Relaxed crystal structures

Ca2BiH (P4/nmm), relaxed in HSE06:
{"group": "P4/nmm", "origin": 2, "cell": {"a": 4.667, "c": 8.763}, "sites": [["Ca", "2a", 0.75, 0.25, 0], ["Ca", "2c", 0.25, 0.25, 0.348], ["Bi", "2c", 0.25, 0.25, 0.721], ["H", "2c", 0.25, 0.25, 0.0846]]}

Ca4Bi2O (I4/mmm), relaxed in HSE06:
{"group": "I4/mmm", "cell": {"a": 4.74, "c": 16.53}, "sites": [["Ca", "4c", 0, 0.5, 0], ["Ca", "4e", 0, 0, 0.1632], ["Bi", "4e", 0, 0, 0.3595], ["O", "2a", 0, 0, 0]]}

Ca3BiI3 (Pm-3m), relaxed in HSE06:
{"group": "Pm-3m", "cell": {"a": 6.423}, "sites": [["Ca", "3c", 0, 0.5, 0.5], ["Bi", "1b", 0.5, 0.5, 0.5], ["I", "3d", 0.5, 0, 0]]}

Ca2BiH2 (I4/mmm), relaxed in HSE06:
{"group": "I4/mmm", "cell": {"a": 3.839, "c": 13.351}, "sites": [["Ca", "4e", 0, 0, 0.344], ["Bi", "2a", 0, 0, 0], ["H", "4d", 0, 0.5, 0.25]]}

Ca3Bi2O (Cmcm), relaxed in HSE06:
{"group": "Cmcm", "cell": {"a": 3.705, "b": 24.55, "c": 7.097}, "sites": [["Ca", "4c", 0, 0.2038, 0.25], ["Ca", "8f", 0, 0.4021, 0.505], ["Bi", "4c", 0, 0.0014, 0.25], ["Bi", "4c", 0, 0.8182, 0.25], ["O", "4c", 0, 0.6504, 0.25]]}

Ba2Ca2Bi2S (I4/mmm), relaxed in HSE06:
{"group": "I4/mmm", "cell": {"a": 5.289, "c": 18.253}, "sites": [["Ba", "4e", 0, 0, 0.1726], ["Ca", "4c", 0, 0.5, 0], ["Bi", "4e", 0, 0, 0.3728], ["S", "2a", 0, 0, 0]]}

Ba2Ca2Sb2S (I4/mmm), relaxed in HSE06:
{"group": "I4/mmm", "cell": {"a": 5.242, "c": 18.008}, "sites": [["Ba", "4e", 0, 0, 0.1739], ["Ca", "4c", 0, 0.5, 0], ["Sb", "4e", 0, 0, 0.3735], ["S", "2a", 0, 0, 0]]}

Ca4BiBr5 (C2/m), relaxed in HSE06:
{"group": "C2/m", "cell": {"a": 18.807, "b": 4.404, "c": 8.703, "beta": 104.58}, "sites": [["Ca", "4i", 0.1694, 0, 0.111], ["Ca", "4i", 0.4967, 0, 0.7499], ["Bi", "2a", 0, 0, 0], ["Br", "2c", 0, 0, 0.5], ["Br", "4i", 0.329, 0, 0.1307], ["Br", "4i", 0.333, 0, 0.6698]]}

Ca4BiI5 (C2/m), relaxed in HSE06:
{"group": "C2/m", "cell": {"a": 19.862, "b": 4.58, "c": 9.1, "beta": 103.51}, "sites": [["Ca", "4i", 0.1617, 0, 0.0949], ["Ca", "4i", 0.4969, 0, 0.7622], ["Bi", "2a", 0, 0, 0], ["I", "2c", 0, 0, 0.5], ["I", "4i", 0.3296, 0, 0.1505], ["I", "4i", 0.3326, 0, 0.6666]]}
